Computed properties of Sr2AuO2F (R-3m)

This crystal was built from Sr2AuO2Cl (R-3m; itself a constructed crystal) by replacing Cl by F.

Structure relaxed by r2SCAN in the program VASP. Also run on that structure: the hybrid HSE06 (Quantum ESPRESSO). Relaxed separately: PBEsol (Quantum ESPRESSO) and the machine-learned potential PET-OMAD-S.

Computing times, on virtual CPUs of a shared Intel Xeon server
Method | k-points | One run
r2SCAN (VASP) | 7×7×7 | not given
PBEsol (Quantum ESPRESSO) | 7×7×7 | 1.9 min on 2 CPUs
TASK (VASP) | 7×7×7 | not given
LAK (VASP) | 7×7×7 | not given
r2SCANh (VASP) | 4×4×4 | not given
HSE06 (Quantum ESPRESSO) | 4×4×4 | 35 min on 16 CPUs
PET-OMAD-S | n/a | under 1 s on 1 CPU
One run is the wall time to compute the 6-atom cell from scratch, at fixed geometry with those k-points, plus any analysis of its bands, orbitals and charges, which differs between methods.

A machine-learned potential finds that this structure, once disturbed, distorts and gains at least 23 meV per atom.

The crystal is trigonal (R-3m). Its primitive cell in extended XYZ format, in Å:
6
Lattice="-2.0032 3.4697 0 2.0032 3.4697 0 -2.0032 -1.1566 -8.2786" pbc="T T T"
O 0 2.313 -6.268
O -2.003 3.47 -2.011
F -2.003 1.157 -4.139
Sr 0 2.313 -2.59
Sr -2.003 3.47 -5.688
Au 0 0 0

Sr has 3 F at 2.78 and 3 O at 2.38 Å.

At 0 K, PBEsol finds no imaginary vibration at the zone centre, though PET-OMAD-S finds a vibration that is very soft or unstable.

Property | r2SCAN | HSE06 | PBEsol | PET-OMAD-S
Band gap (eV) | 2.95 | 3.80 | 2.60 | n/a
Formation energy (eV/atom) | −2.581 | n/a | −2.383 | n/a
Volume per atom (Å³) | 19.18 | n/a | 18.83 | 18.79
Bulk modulus (GPa) | n/a | n/a | 57 | 56
Harmonic-mean electron mass (m_e) | 0.731 | n/a | 0.713 | n/a
Shear modulus (GPa) | n/a | n/a | 12 | 11

In r2SCAN the gap is nearly direct; the valence edge is mainly O p and Au d; the conduction edge is mainly Au p, O p and Sr d.